Relaxed structures: amorphous SiO2/HfO2 with an oxide layer of 50% Ba and 50% Ho

Each slab has the added oxide between SiO2 below and HfO2 above. Learned potentials melted, quenched and relaxed it. DFT then relaxed only its middle, for up to 12 steps.

A slab (Ba4Hf24Ho4O106Si24), relaxed in r2SCAN:
162
Lattice="10.5 0 0 0 10.5 0 0 0 30" pbc="T T F"
O 8.34 2.939 5.439
O 9.342 5.638 5.678
O 2.795 9.296 5.869
O 4.373 0.968 6.027
O 0.444 3.66 6.037
O 0.24 7.899 6.002
Si 9.357 4.074 6.125
O 2.63 5.498 6.143
O 7.881 7.636 6.399
O 5.598 9.187 6.449
Si 9.432 7.019 6.546
O 2.979 3.093 6.644
O 5.832 3.13 6.567
Si 4.148 9.952 6.574
O 5.072 6.774 6.736
Si 1.552 8.604 6.742
Si 7.42 2.819 6.847
Si 1.805 4.212 6.769
Si 4.413 2.364 6.875
Si 6.339 7.835 7.013
Si 3.541 6.37 7.191
O 8.438 3.956 7.523
O 2.469 7.542 7.606
O 0.802 9.751 7.605
O 7.462 1.465 7.78
O 9.897 6.681 8.086
O 1.189 4.68 8.225
O 3.784 10.035 8.167
O 4.423 2.023 8.463
O 3.766 5.393 8.466
O 6.7 7.83 8.591
Si 0.62 0.262 8.845
O 9.77 1.144 8.831
O 1.883 1.278 8.845
Si 3.447 0.871 9.028
Si 0.252 5.694 9.086
Si 8.202 1.289 9.235
O 7.509 10.465 9.836
Si 3.228 6.08 9.887
O 1.574 6.372 9.907
O 9.614 5.017 9.998
O 4.404 7.258 10.036
Si 6.062 7.349 9.998
O 0.642 9.776 10.132
O 6.845 5.923 10.18
O 8.149 2.359 10.479
O 3.66 0.61 10.582
Si 8.297 5.571 10.825
O 6.514 8.448 11.088
O 3.443 5.166 11.217
Si 7.44 9.8 11.333
O 8.849 6.925 11.48
Si 0.15 9.646 11.672
O 9.017 9.618 11.717
Ba 2.119 2.278 11.803
Si 7.658 2.904 11.949
O 7.993 4.49 11.949
O 6.061 2.74 12.082
O 0.469 8.172 12.348
O 6.764 0.021 12.559
O 0.748 0.294 12.573
Ba 4.364 9.68 12.649
Si 3.839 5.651 12.757
Si 9.747 7.187 12.782
O 4.776 6.895 12.99
O 8.417 2.472 13.336
O 10.367 5.747 13.302
O 4.487 4.328 13.435
Si 5.202 2.839 13.472
O 2.425 5.907 13.548
O 4.065 1.746 13.563
O 1.365 3.466 13.962
Si 1.148 5.027 14.011
O 8.839 7.662 14.031
Ba 9.232 10.457 14.521
O 6.284 3.077 14.699
Si 7.958 3.007 14.909
Ba 6.003 5.895 15.129
O 8.374 4.55 15.3
O 0.907 5.373 15.605
O 0.897 0.829 15.655
Ho 9.498 6.498 15.707
O 2.998 8.262 15.72
O 8.469 1.873 15.873
Ho 2.055 2.606 16.02
O 3.384 0.959 16.345
O 3.808 5.192 16.311
O 0.181 8.276 16.302
Hf 2.062 9.944 16.449
Hf 2.39 6.57 16.488
O 0.718 2.856 17.842
O 8.723 6.647 17.822
O 3.263 3.159 18.042
O 5.854 3.189 18.019
O 0.867 6.442 17.984
O 5.881 6.589 17.958
O 5.922 9.836 18.069
O 8.762 10.01 18.093
O 0.785 10.118 18.087
Ho 4.697 1.259 18.156
O 3.279 9.686 18.171
O 8.649 2.928 18.345
O 3.353 6.709 18.273
Hf 10.043 8.35 18.335
Hf 9.868 1.291 18.443
Ho 9.959 4.665 18.395
Hf 4.646 4.759 18.369
Hf 4.803 8.265 18.645
Hf 7.366 6.524 19.599
Hf 7.329 10.03 19.626
Hf 2.051 2.971 19.657
Hf 7.177 3.061 19.659
O 6.251 1.265 19.786
O 6.139 4.875 19.847
Hf 2 6.474 19.779
O 0.929 8.259 19.833
Hf 2.071 10.051 19.766
O 0.857 1.306 19.895
O 0.952 4.689 19.918
O 3.409 1.239 20.047
O 6.216 8.221 20.036
O 8.739 8.203 20.022
O 8.752 1.124 20.139
O 3.472 4.784 20.086
O 8.658 4.902 20.099
O 3.471 8.281 20.232
O 2.309 3.013 21.801
O 7.561 3.013 21.792
O 2.311 6.512 21.803
O 7.562 6.512 21.791
O 2.309 10.014 21.802
O 7.56 10.014 21.792
O 4.835 3.008 21.997
O 10.088 3.01 21.992
O 4.836 6.507 21.995
O 10.089 6.51 21.99
O 4.835 10.008 21.997
O 10.087 10.008 21.993
Hf 3.722 1.259 22.289
Hf 8.974 1.259 22.277
Hf 3.722 4.758 22.288
Hf 8.974 4.759 22.276
Hf 3.724 8.258 22.287
Hf 8.975 8.258 22.276
Hf 1.057 3.008 23.384
Hf 6.311 3.007 23.379
Hf 1.057 6.508 23.384
Hf 6.311 6.507 23.378
Hf 1.057 10.007 23.385
Hf 6.311 10.007 23.379
O 7.604 1.261 23.749
O 7.604 4.76 23.747
O 7.603 8.26 23.746
O 2.352 1.262 23.761
O 5.165 1.258 23.81
O 10.411 1.258 23.805
O 2.351 4.759 23.76
O 5.164 4.758 23.809
O 10.41 4.76 23.806
O 2.352 8.261 23.758
O 5.164 8.257 23.81
O 10.41 8.257 23.806

A slab (Ba4Hf24Ho4O106Si24), relaxed in r2SCAN:
162
Lattice="10.5 0 0 0 10.5 0 0 0 29" pbc="T T F"
O 6.88 1.986 5.085
O 9.453 3.037 5.075
O 0.9 5.006 5.179
O 8.8 5.603 5.3
O 7.811 8.13 5.321
O 8.746 0.333 5.458
O 3.539 5.602 5.477
O 6.226 5.941 5.579
O 4.389 0.881 5.738
Si 8.409 1.913 5.661
Si 9.922 4.499 5.695
O 1.839 7.519 5.689
O 4.967 3.49 5.784
Si 2.026 5.938 5.942
Si 7.684 6.596 5.922
Si 5.539 1.998 6.008
O 10.185 8.838 6.008
O 2.057 10.131 5.99
Si 4.941 5.082 6.095
Si 8.664 9.329 6.069
Si 1.22 8.806 6.432
Si 3.386 0.126 6.779
O 8.416 2.32 7.232
O 10.035 4.465 7.324
O 1.813 5.718 7.543
O 7.998 6.759 7.536
O 3.985 9.291 7.465
O 5.978 1.661 7.554
O 8.048 9.364 7.589
O 4.933 5.23 7.698
O 3.024 1.074 8.023
O 1.68 3.224 8.121
O 1.264 8.725 8.053
Si 0.859 4.606 8.238
O 5.887 7.891 8.248
Si 7.259 2.281 8.348
Si 7.469 8.053 8.388
Si 4.512 8.521 8.766
O 6.849 3.727 8.927
Si 1.937 1.842 8.973
Si 5.549 4.792 9.127
Si 1.557 7.405 9.121
O 3.195 7.447 9.186
O 0.398 1.352 9.372
O 8.092 1.483 9.539
O 0.674 5.718 9.473
O 4.33 3.891 9.695
O 8.359 7.919 9.737
O 4.722 9.437 10.039
O 6.135 5.897 10.071
Si 9.522 1.07 10.249
O 0.668 8.056 10.335
O 2.713 2.01 10.405
Si 9.601 8.408 10.717
O 9.53 10.028 10.684
Ba 8.324 5.348 10.927
Si 3.566 3.313 10.964
O 9.534 1.927 11.666
O 2.594 4.306 11.707
O 4.727 2.704 11.989
O 9.311 7.614 12.061
Ba 4.455 10.407 12.175
O 7.191 2.385 12.759
O 6.332 4.845 12.803
O 6.44 8.749 12.872
Si 5.88 3.329 13.014
Si 8.649 1.722 13.054
O 8.44 0.111 13.266
Ho 2.282 4.686 13.745
Ho 5.88 6.811 13.805
Si 7.215 9.703 13.923
O 3.77 6.251 14.017
Ba 10.308 8.635 14.167
O 9.338 2.427 14.331
O 6.141 0.241 14.529
O 1.973 2.671 14.542
O 5.234 3.106 14.489
O 1.055 6.221 14.672
O 7.865 8.816 15.117
O 3.577 0.473 15.258
O 7.05 6.19 15.44
O 4.878 8.148 15.394
O 2.06 8.642 15.385
O 0.358 0.382 15.655
Hf 0.391 2.375 15.748
Hf 3.197 7.091 15.732
Hf 3.871 2.383 15.803
O 3.04 4.492 15.9
O 10.363 4.378 16.141
Si 0.336 5.92 16.119
Hf 5.231 10.015 16.236
Ba 7.441 3.875 16.343
O 9.602 6.936 16.367
Hf 2.054 10.255 16.52
Hf 7.715 7.501 16.805
O 2.158 1.955 17.035
O 5.262 1.365 17.126
O 1.514 6.351 17.183
O 4.848 3.64 17.367
Si 3.639 4.71 17.364
O 4.245 6.198 17.421
O 6.579 9.226 17.514
O 3.749 9.489 17.544
O 10.26 2.331 17.889
O 6.846 6.307 18.149
O 1.321 9.764 18.317
O 2.75 4.31 18.649
O 8.737 8.54 18.647
O 7.417 2.8 18.786
Hf 1.697 2.469 19.017
Hf 5.306 2.401 19.098
Hf 5.223 6.259 19.331
O 3.408 1.546 19.358
Ho 1.518 6.079 19.382
Hf 7.085 9.558 19.389
Hf 9.155 2.357 19.546
Hf 10.221 9.568 19.467
O 8.601 0.442 19.615
O 3.356 7.257 19.561
Ho 3.237 9.404 19.621
O 5.9 0.628 19.942
O 0.531 4.015 19.944
O 5.483 4.331 19.945
O 0.577 1.007 20.047
O 0.658 7.919 20.079
O 5.951 8.01 20.052
O 9.732 2.548 21.643
O 9.731 6.051 21.643
O 9.733 9.553 21.647
O 4.483 2.553 21.651
O 4.483 6.053 21.65
O 4.484 9.555 21.651
O 1.763 2.554 21.838
O 7.012 2.555 21.845
O 1.762 6.052 21.843
O 1.763 9.552 21.842
O 7.013 9.557 21.845
O 7.012 6.056 21.85
Hf 0.648 0.802 22.124
Hf 5.897 0.806 22.134
Hf 0.65 4.301 22.125
Hf 5.9 4.305 22.135
Hf 0.65 7.802 22.127
Hf 5.901 7.807 22.133
Hf 3.234 2.553 23.234
Hf 8.488 2.553 23.232
Hf 3.236 6.052 23.235
Hf 8.49 6.053 23.235
Hf 3.236 9.552 23.234
Hf 8.487 9.555 23.234
O 2.091 0.805 23.65
O 4.533 0.803 23.611
O 9.785 0.803 23.603
O 4.534 4.304 23.609
O 9.786 4.301 23.6
O 4.534 7.802 23.607
O 9.786 7.798 23.603
O 7.342 0.806 23.659
O 2.091 4.302 23.655
O 7.344 4.304 23.661
O 2.091 7.803 23.657
O 7.344 7.809 23.66

A slab (Ba4Hf24Ho4O106Si24), relaxed in r2SCAN:
162
Lattice="10.5 0 0 0 10.5 0 0 0 30" pbc="T T F"
O 8.882 0.385 5.243
O 0.942 1.291 5.337
O 3.593 0.827 5.471
O 0.524 9.231 5.466
O 6.196 0.616 5.556
O 0.556 6.672 5.698
Si 10.387 0.167 5.823
O 7.774 2.646 6.036
O 2.601 3.229 5.979
Si 7.65 1.052 6.089
Si 2.325 1.642 6.079
O 9.667 4.363 6.195
O 2.803 8.039 6.202
Si 1.197 8.036 6.319
O 5.389 7.23 6.386
Si 4.857 0.524 6.454
O 7.023 5.058 6.459
Si 8.195 3.984 6.815
O 4.294 5.002 6.79
Si 0.125 5.529 6.764
Si 5.708 5.776 7.047
Si 4.173 8.086 7.063
Si 2.924 4.26 7.194
O 4.696 9.592 7.155
O 10.269 0.291 7.434
O 1.544 5.079 7.424
O 7.701 0.554 7.641
O 2.305 1.253 7.683
O 4.858 1.587 7.712
O 9.619 6.216 7.858
O 0.794 8.129 7.916
O 8.791 8.791 8.338
Si 8.999 10.402 8.344
O 8.339 3.732 8.412
Si 3.509 1.893 8.589
O 3.242 3.494 8.599
O 5.988 5.991 8.635
O 3.883 7.493 8.557
Si 9.894 7.629 8.594
Si 4.778 6.567 9.586
O 9.336 0.493 9.831
Si 8.569 4.001 10.014
O 3.571 1.34 10.084
O 10.052 7.496 10.191
O 10.197 4.011 10.309
O 4.027 5.341 10.347
O 8.242 5.575 10.398
O 1.39 10.466 10.671
O 5.341 7.5 10.776
O 7.748 2.963 10.868
O 3.418 9.246 10.957
O 5.93 10.16 11.026
Si 10.426 0.564 11.07
Si 2.924 0.3 11.184
Si 8.923 6.78 11.209
Si 4.953 8.952 11.427
O 2.03 3.979 11.516
O 7.794 7.831 11.603
O 0.247 1.974 11.739
Ba 5.486 2.6 11.691
Si 0.458 3.584 11.673
Si 3.049 5.254 11.698
O 2.355 6.64 11.901
Ho 1.116 8.314 12.078
O 9.874 9.972 12.095
Ho 7.736 9.895 12.188
O 10.022 6.648 12.45
O 3.339 0.748 12.632
O 4.085 4.836 12.897
O 5.053 8.69 13.03
O 10.358 4.159 13.066
O 7.997 5.445 13.257
Ho 6.522 6.978 13.377
Si 9.559 5.498 13.631
O 7.218 0.689 13.926
O 1.651 8.94 13.925
O 7.761 8.67 14.14
O 5.318 3.1 14.254
Si 4.549 4.548 14.497
Ho 3.561 9.564 14.519
O 5.597 5.733 14.805
Si 7.995 10.049 15.009
O 9.916 5.899 15.111
Hf 5.991 1.603 15.393
O 9.479 10.393 15.402
O 3.411 4.399 15.61
O 4.232 0.717 15.914
O 3.444 8.129 16.032
Ba 0.574 8.012 16.238
O 6.861 10.175 16.151
O 7.432 2.492 16.265
Ba 10.053 2.332 16.439
Ba 7.378 6.146 16.977
O 5.123 2.941 17.566
Hf 3.654 4.434 17.676
O 4.979 5.858 17.725
Hf 3.992 7.655 17.867
O 8.644 8.219 17.866
Hf 3.925 1.027 17.989
O 2.488 2.548 18.013
O 2.401 6.141 18.008
O 5.804 8.374 18.049
O 8.47 0.979 18.12
O 8.334 4.105 18.084
O 2.821 9.765 18.132
Hf 7.237 9.674 18.182
Hf 7.052 2.505 18.3
O 5.866 0.737 18.502
O 10.371 6.16 18.995
O 10.422 2.633 19.124
O 0.011 9.693 19.122
O 3.406 4.369 19.82
Hf 9.398 4.494 19.774
Hf 9.456 7.863 19.759
Hf 9.578 0.88 19.862
O 3.43 7.852 19.895
O 3.473 1.007 19.979
Hf 1.88 2.689 20.023
Hf 1.853 6.145 19.982
Hf 1.945 9.647 19.991
O 7.986 9.651 20.099
O 7.914 2.608 20.156
O 8.085 6.186 20.158
O 0.897 4.43 20.54
O 0.93 7.888 20.512
O 1.02 0.912 20.616
O 5.405 2.672 21.256
O 5.402 6.158 21.278
O 5.403 9.658 21.286
Hf 4.458 0.915 21.847
O 8.86 0.884 21.773
Hf 4.424 4.418 21.814
O 8.845 4.357 21.762
O 2.925 6.137 21.842
Hf 4.438 7.901 21.825
O 8.866 7.974 21.768
O 2.941 9.641 21.85
O 2.935 2.704 21.864
Hf 7.344 2.661 22.131
Hf 7.344 6.165 22.13
Hf 7.344 9.662 22.134
O 6.456 4.413 22.749
O 6.454 0.912 22.756
O 0.429 2.652 22.787
O 0.428 6.158 22.79
O 6.454 7.912 22.757
O 0.428 9.656 22.799
Hf 9.866 0.91 23.503
Hf 9.868 4.411 23.49
Hf 9.866 7.911 23.499
O 3.506 0.908 23.676
Hf 2.18 2.657 23.723
O 3.508 4.412 23.675
Hf 2.181 6.159 23.725
O 3.51 7.911 23.687
Hf 2.181 9.656 23.729
O 8.652 2.66 23.85
O 8.65 6.154 23.846
O 8.649 9.656 23.856
O 1.141 0.911 24.572
O 1.141 4.405 24.563
O 1.14 7.905 24.57

A slab (Ba4Hf24Ho4O106Si24), relaxed in r2SCAN:
162
Lattice="10.5 0 0 0 10.5 0 0 0 30" pbc="T T F"
O 8.595 2.858 5.463
O 0.786 3.398 5.639
O 10.207 0.818 5.727
O 5.875 2.416 5.784
O 2.65 5.409 5.802
O 3.262 2.797 5.938
O 3.583 8.041 6.011
O 1.741 9.798 6.003
Si 10.053 2.413 6.065
O 4.184 0.282 6.223
Si 2.167 3.931 6.343
Si 7.246 3.088 6.364
O 9.866 8.601 6.421
Si 4.482 1.883 6.468
Si 0.245 10.005 6.537
O 7.181 4.684 6.647
O 5.073 6.066 6.575
Si 3.532 6.531 6.615
O 7.477 7.368 6.613
Si 3.209 9.513 6.599
Si 6.567 6.095 7.15
Si 8.673 8.107 7.445
O 10.048 2.59 7.675
O 7.49 2.323 7.773
O 2.063 4.099 7.977
O 4.572 2.184 8.058
O 2.935 6.519 8.136
O 0.291 10.341 8.128
O 3.147 9.309 8.201
O 8.343 9.506 8.24
Si 8.811 2.454 8.695
O 8.938 7.068 8.715
O 6.499 6.269 8.771
Si 2.335 5.307 9.048
Si 9.527 10.202 9.137
O 8.944 1.126 9.62
O 9.023 3.736 9.635
Si 4.491 1.782 9.715
Si 3.64 9.358 9.69
O 1.033 5.827 9.84
Si 7.677 6.745 9.766
O 4.686 0.094 9.876
O 3.515 4.918 10.056
O 4.42 8.03 10.127
O 3.125 1.984 10.437
O 9.989 9.418 10.453
O 2.256 9.306 10.61
O 6.973 7.868 10.733
O 5.787 2.357 10.768
O 8.085 5.699 10.905
Si 8.902 4.332 11.122
Si 0.821 9.073 11.325
Si 0.857 6.02 11.443
Si 5.414 7.75 11.382
Si 3.692 5.254 11.618
O 4.986 6.222 11.839
O 0.421 7.555 11.783
O 10.266 4.872 11.872
O 8.097 3.235 11.977
Si 6.607 2.576 12.211
O 2.297 5.916 12.155
O 3.767 3.839 12.367
O 5.378 8.833 12.53
O 0.837 10.127 12.539
Ba 3.693 0.446 12.567
Ba 7.89 9.478 12.982
O 6.659 1.22 13.09
O 6.05 3.657 13.393
Si 4.447 3.658 13.813
Si 0.784 10.206 14.205
O 4.225 2.175 14.417
O 0.631 1.238 14.727
O 3.904 4.835 14.74
O 9.957 9.457 14.686
O 2.21 9.581 14.698
Ho 6.306 1.81 15.484
O 7.555 10.259 15.646
O 8.251 2.569 15.796
Ho 9.477 0.786 16.162
Ba 8.436 5.07 16.155
O 6.306 7.83 16.259
Ba 2.713 1.426 16.445
Ho 1.899 8.288 16.487
Si 6.56 9.38 16.59
O 5.339 0.027 16.704
Hf 3.49 4.86 16.687
O 5.15 3.452 16.759
O 3.511 6.817 16.848
O 0.284 6.952 16.797
O 0.862 10.188 17.125
O 1.821 3.94 17.24
Ho 5.499 7.082 18.22
O 6.962 9.259 18.204
O 6.875 5.142 18.325
O 9.435 1.352 18.436
O 6.797 1.779 18.509
O 4.287 5.093 18.608
O 9.53 5.123 18.56
O 4.201 1.749 18.717
Hf 0.085 6.992 18.744
O 4.342 8.961 18.658
O 1.409 1.79 18.835
Hf 5.673 3.471 18.805
O 9.518 8.777 18.751
Hf 5.55 0.168 18.946
Hf 0.614 3.693 19.033
O 1.622 8.336 18.951
Hf 0.37 10.421 19.045
O 1.465 5.627 19.39
O 7 7.106 20.004
Hf 8.255 1.737 20.083
Hf 8.099 5.302 20.064
Hf 3.128 8.833 20.209
Hf 8.123 8.788 20.177
Hf 2.904 1.728 20.256
O 7.128 3.527 20.32
Hf 3.171 5.145 20.287
O 7.021 0.023 20.395
O 1.861 10.444 20.444
O 9.67 3.37 20.537
O 1.917 3.508 20.541
O 4.431 3.485 20.633
O 9.514 6.938 20.623
O 4.026 6.996 20.614
O 4.352 0.035 20.68
O 9.555 0.022 20.698
O 3.164 1.737 22.32
O 8.414 1.742 22.314
O 3.16 5.24 22.317
O 8.409 5.242 22.315
O 3.163 8.74 22.32
O 8.412 8.734 22.317
O 0.44 1.735 22.516
O 5.691 1.737 22.506
O 0.438 5.237 22.52
O 5.687 5.237 22.508
O 0.44 8.73 22.518
O 5.689 8.737 22.508
Hf 4.574 3.486 22.798
Hf 9.825 3.486 22.801
Hf 4.573 6.987 22.797
Hf 9.823 6.983 22.807
Hf 4.573 10.487 22.802
Hf 9.827 10.484 22.801
Hf 1.911 1.734 23.905
Hf 7.161 1.737 23.897
Hf 1.912 5.234 23.906
Hf 7.158 5.236 23.899
Hf 1.911 8.733 23.907
Hf 7.158 8.735 23.899
O 0.762 3.485 24.332
O 3.204 3.486 24.271
O 6.01 3.486 24.325
O 8.452 3.488 24.27
O 0.764 6.984 24.338
O 3.207 6.987 24.274
O 6.011 6.987 24.323
O 8.453 6.985 24.279
O 0.762 10.482 24.33
O 3.204 10.489 24.277
O 6.012 10.487 24.325
O 8.453 10.489 24.268

A slab (Ba4Hf24Ho4O106Si24), relaxed in r2SCAN:
162
Lattice="10.5 0 0 0 10.5 0 0 0 29" pbc="T T F"
O 2.804 2.815 5.028
O 8.186 3.61 5.009
O 4.209 0.537 5.239
O 5.684 2.677 5.175
O 0.268 4.088 5.349
O 9.304 6.249 5.266
O 7.726 0.898 5.393
O 0.856 7.983 5.45
Si 4.201 2.12 5.601
Si 7.235 2.443 5.684
Si 9.264 4.665 5.682
O 8.827 8.846 5.692
O 6.186 9.282 5.671
O 3.549 8.567 5.759
Si 1.425 3.113 5.92
Si 9.853 7.605 6.002
Si 4.667 9.713 6.059
Si 7.643 9.903 6.085
O 0.707 1.694 6.313
Si 2.077 8.446 6.434
O 1.689 9.894 7.039
O 4.124 2.274 7.207
O 8.797 4.752 7.237
O 7.365 2.613 7.306
O 1.978 3.761 7.305
Si 0.971 0.713 7.596
O 10.065 7.369 7.628
O 4.688 10.034 7.648
O 2.145 7.383 7.667
O 7.71 10.076 7.695
Si 2.926 2.761 8.174
Si 7.881 3.848 8.224
O 10.11 0.345 8.359
O 1.993 1.491 8.604
Si 0.854 7.152 8.631
Si 8.366 0.68 8.858
O 8.751 2.483 9.058
Si 5.371 10.431 9.088
O 6.658 0.883 9.315
O 3.524 3.519 9.443
O 7.134 4.639 9.398
O 1.531 6.038 9.654
O 0.271 8.266 9.727
O 4.136 0.733 9.817
O 5.412 8.992 9.909
O 8.744 10.258 10.195
Si 9.532 8.909 10.585
Ba 0.013 2.967 10.905
Si 3.92 3.583 10.999
O 8.405 7.782 10.957
Si 7.033 4.38 11.065
Si 2.294 6.332 11.116
Si 3.401 0.653 11.237
O 3.601 7.408 11.197
O 1.832 0.261 11.259
O 5.477 3.845 11.312
Si 4.775 8.59 11.332
O 3.075 4.896 11.52
O 8.206 3.561 11.695
O 3.472 2.217 11.779
O 6.91 5.825 11.836
O 10.215 9.27 12.028
O 4.163 9.941 12.049
O 1.175 6.647 12.169
Si 7.487 7.314 12.211
O 5.978 8.051 12.312
Si 0.776 10.462 12.504
O 0.032 1.331 12.77
Ba 4.649 5.836 13.625
O 8.282 7.354 13.608
O 1.432 9.638 13.708
Ho 0.211 7.773 13.785
O 1.806 3.858 14.182
O 10.134 5.57 14.672
O 2.114 6.585 14.663
Ba 9.588 2.452 14.827
Si 1.199 5.178 14.842
O 8.293 0.504 15.468
Ba 2.839 10.028 15.763
O 4.245 4.905 16.003
Ho 8.585 6.826 15.984
O 4.451 7.87 15.976
O 10.265 8.117 16.038
Ho 2.772 3.008 16.238
O 1.036 1.531 16.255
O 7.339 8.562 16.343
O 4.324 1.467 16.372
O 1.493 4.93 16.436
Hf 3.148 6.451 16.525
Si 7.976 10.052 16.647
O 6.808 6.316 17.628
Hf 5.668 8.3 17.7
O 6.737 10.444 17.686
O 1.71 6.939 17.924
O 9.175 9.993 17.853
O 9.454 2.972 18.011
O 6.625 3.074 17.991
O 9.428 6.594 18.036
O 1.397 9.989 18.022
Hf 5.291 1.434 18.144
O 4.097 3.273 18.138
O 4.288 9.84 18.12
Hf 0.413 1.381 18.219
O 1.567 3.043 18.153
O 4.316 6.609 18.235
Hf 0.213 8.353 18.276
Ho 0.303 4.817 18.369
Hf 5.524 4.793 18.398
O 6.94 8.341 19.364
Hf 8.093 3.021 19.542
Hf 8.082 6.563 19.581
Hf 2.869 10 19.64
Hf 2.848 3.119 19.718
Hf 2.875 6.736 19.747
Hf 8.014 10.16 19.675
O 1.731 1.273 19.806
O 6.92 1.316 19.808
O 6.964 4.849 19.797
O 1.82 4.95 19.849
O 1.605 8.353 19.917
O 9.477 1.22 19.974
O 4.232 1.344 19.953
O 9.447 8.354 19.995
O 4.33 4.826 20.113
O 9.421 4.832 20.082
O 4.165 8.331 20.18
O 3.083 3.071 21.742
O 8.333 3.079 21.746
O 3.088 6.577 21.741
O 8.336 6.576 21.747
O 3.086 10.083 21.746
O 8.337 10.076 21.746
O 0.361 3.077 21.942
O 5.611 3.075 21.939
O 0.364 6.575 21.936
O 5.614 6.577 21.943
O 0.363 10.076 21.944
O 5.616 10.077 21.937
Hf 4.497 1.325 22.23
Hf 9.749 1.326 22.23
Hf 4.5 4.825 22.226
Hf 9.747 4.826 22.23
Hf 4.502 8.328 22.227
Hf 9.75 8.325 22.23
Hf 1.835 3.075 23.329
Hf 7.082 3.075 23.33
Hf 1.836 6.574 23.325
Hf 7.086 6.575 23.333
Hf 1.835 10.076 23.331
Hf 7.085 10.076 23.33
O 3.128 1.327 23.705
O 8.377 1.328 23.701
O 3.13 4.825 23.696
O 8.379 4.827 23.705
O 3.13 8.328 23.697
O 8.38 8.326 23.703
O 0.687 1.327 23.757
O 5.936 1.325 23.756
O 0.689 4.828 23.755
O 5.937 4.826 23.754
O 0.689 8.323 23.756
O 5.938 8.329 23.758

A slab (Ba4Hf24Ho4O106Si24), relaxed in r2SCAN:
162
Lattice="10.5 0 0 0 10.5 0 0 0 29" pbc="T T F"
O 7.322 1.73 5.022
O 6.641 9.567 5.102
O 9.236 10.458 5.13
O 0.609 8.67 5.247
O 7.77 4.581 5.34
O 7.495 7.1 5.288
O 1.306 0.767 5.49
Si 7.697 0.242 5.574
O 10.034 6.24 5.553
O 2.22 6.694 5.747
O 4.83 7.526 5.689
Si 6.352 8.117 5.834
Si 0.179 10.134 5.785
Si 7.357 3.101 5.928
Si 8.454 5.959 5.93
O 3.028 2.708 5.961
O 4.219 4.967 6.05
Si 0.727 7.261 6.048
Si 3.73 6.478 6.314
O 5.844 3.1 6.546
Si 1.938 1.7 6.662
Si 4.263 3.494 6.717
O 8.655 2.882 6.857
O 7.672 0.173 7.208
O 6.643 8.289 7.417
O 0.143 10.117 7.415
O 0.671 2.4 7.463
O 8.443 6.073 7.563
O 0.541 7.594 7.648
O 2.887 0.908 7.749
O 3.634 6.554 7.912
Si 9.725 2.888 8.044
Si 7.491 9.409 8.217
O 3.903 3.24 8.309
Si 0.024 8.908 8.496
O 10.012 4.357 8.679
O 8.906 8.882 8.763
Si 3.329 1.848 9.007
Si 8.952 5.554 9.056
O 6.41 9.706 9.349
Si 3.342 6.093 9.405
O 9.841 2.093 9.533
O 4.474 1.052 9.766
O 0.751 8.91 9.915
O 2.079 2.186 9.962
O 9.932 6.61 9.961
O 7.842 5.096 10.05
O 2.064 6.71 10.07
Si 5.588 0.075 10.391
O 4.072 5.159 10.385
Si 0.562 2.497 10.597
Si 0.671 7.416 10.578
O 6.722 1.031 10.982
O 0.768 3.968 11.236
O 4.865 9.572 11.431
O 0.415 1.454 11.896
O 2.436 10.393 12.023
Ho 2.83 4.399 12.163
O 0.653 7.504 12.175
Ba 8.856 5.134 12.349
Si 6.914 1.607 12.453
Si 3.703 9.543 12.56
O 8.277 2.383 12.654
O 3.23 7.966 12.738
Si 1.785 1.152 12.801
O 5.635 2.565 12.761
O 2.628 2.484 12.93
O 7.246 7.957 12.975
Si 1.792 7.394 13.396
O 6.965 0.286 13.483
O 1.949 5.798 13.567
Si 7.662 9.221 13.835
Ho 9.576 1.217 13.975
O 9.216 9.568 14.004
O 4.112 10.163 13.966
Si 5.625 3.525 14.102
O 4.276 4.401 14.076
O 6.901 4.572 14.171
O 1.234 0.78 14.29
Ba 5.472 6.941 14.512
O 9.775 3.416 14.571
O 1.467 8.237 14.713
O 6.117 2.51 15.303
O 6.986 9.05 15.331
Ho 5.581 0.265 15.455
Ba 1.64 3.82 15.492
Hf 8.115 3.563 15.608
Ho 2.326 9.989 15.835
O 8.727 1.48 15.999
O 4.24 8.752 16.086
O 8.674 5.382 16.243
O 3.636 1.169 16.29
Ba 9.445 8.356 16.496
O 0.534 0.189 17.476
O 0.548 6.233 17.626
O 8.111 3.298 17.699
O 5.568 0.031 17.782
O 0.145 3.298 17.823
O 2.901 3.562 17.766
O 5.589 6.609 17.785
Hf 9.345 1.463 17.942
O 5.37 3.415 17.98
Hf 4.496 8.507 17.96
Hf 4.152 1.755 18.098
Hf 9.365 5.116 18.103
O 8.405 10.117 18.239
O 2.936 9.694 18.293
Hf 4.128 5.114 18.435
O 3.157 7.006 18.368
O 8.515 7.057 18.493
Hf 1.483 3.308 19.348
Hf 1.406 6.673 19.345
Hf 1.366 10.389 19.313
O 2.659 1.585 19.412
Hf 6.839 3.282 19.383
Hf 6.876 6.673 19.398
Hf 6.855 10.474 19.374
O 8.001 1.658 19.571
O 7.951 4.937 19.637
O 5.843 8.564 19.704
O 0.17 1.539 19.823
O 5.464 1.57 19.85
O 2.685 4.997 19.796
O 0.603 8.533 19.784
O 0.171 5.029 19.888
O 5.456 5.068 19.927
O 1.432 3.292 21.53
O 6.681 3.296 21.523
O 1.434 6.797 21.529
O 6.682 6.793 21.521
O 1.434 10.293 21.533
O 6.683 10.294 21.523
O 4.151 3.294 21.715
O 9.406 3.296 21.722
O 4.156 6.795 21.722
O 9.404 6.798 21.717
O 4.155 10.297 21.715
O 9.408 10.294 21.723
Hf 0.023 1.545 22.014
Hf 5.271 1.546 22.002
Hf 0.019 5.048 22.008
Hf 5.269 5.044 22.004
Hf 0.024 8.545 22.013
Hf 5.272 8.546 22.002
Hf 2.685 3.293 23.112
Hf 7.932 3.294 23.109
Hf 2.685 6.794 23.113
Hf 7.932 6.794 23.108
Hf 2.69 10.294 23.114
Hf 7.935 10.293 23.109
O 1.391 1.546 23.49
O 3.835 1.545 23.531
O 6.639 1.547 23.476
O 9.08 1.544 23.535
O 1.387 5.049 23.481
O 3.83 5.041 23.533
O 6.635 5.045 23.48
O 9.078 5.047 23.532
O 1.393 8.544 23.488
O 3.836 8.548 23.532
O 6.64 8.546 23.477
O 9.081 8.542 23.536
